Relaxed crystal structures

Er2SI2 (R-3m), relaxed in rev-vdW-DF2:
{"group": "R-3m", "cell": {"a": 4.008, "c": 30.764}, "sites": [["Er", "6c", 0, 0, 0.3778], ["S", "3a", 0, 0, 0], ["I", "6c", 0, 0, 0.223]]}

La2SbI2 (P-3m1), relaxed in rev-vdW-DF2:
{"group": "P-3m1", "cell": {"a": 4.528, "c": 10.958}, "sites": [["La", "2d", "1/3", "2/3", 0.1644], ["Sb", "1a", 0, 0, 0], ["I", "2d", "1/3", "2/3", 0.6519]]}

La2PoI2 (P-3m1), relaxed in rev-vdW-DF2:
{"group": "P-3m1", "cell": {"a": 4.521, "c": 11.129}, "sites": [["La", "2d", "1/3", "2/3", 0.1701], ["Po", "1a", 0, 0, 0], ["I", "2d", "1/3", "2/3", 0.6492]]}

Y2SeI2 (R-3m), relaxed in rev-vdW-DF2:
{"group": "R-3m", "cell": {"a": 4.159, "c": 31.168}, "sites": [["Y", "6c", 0, 0, 0.3806], ["Se", "3a", 0, 0, 0], ["I", "6c", 0, 0, 0.2218]]}

Th2BI2 (R-3m), relaxed in rev-vdW-DF2:
{"group": "R-3m", "cell": {"a": 4.046, "c": 32.512}, "sites": [["Th", "6c", 0, 0, 0.3776], ["B", "3a", 0, 0, 0], ["I", "6c", 0, 0, 0.2186]]}

La2AsI2 (P-3m1), relaxed in rev-vdW-DF2:
{"group": "P-3m1", "cell": {"a": 4.371, "c": 10.897}, "sites": [["La", "2d", "1/3", "2/3", 0.1524], ["As", "1a", 0, 0, 0], ["I", "2d", "1/3", "2/3", 0.6551]]}

La2PI2 (P-3m1), relaxed in rev-vdW-DF2:
{"group": "P-3m1", "cell": {"a": 4.301, "c": 10.889}, "sites": [["La", "2d", "1/3", "2/3", 0.148], ["P", "1a", 0, 0, 0], ["I", "2d", "1/3", "2/3", 0.6561]]}

Th2AsI2 (R-3m), relaxed in rev-vdW-DF2:
{"group": "R-3m", "cell": {"a": 4.208, "c": 32.795}, "sites": [["Th", "6c", 0, 0, 0.3821], ["As", "3a", 0, 0, 0], ["I", "6c", 0, 0, 0.2178]]}
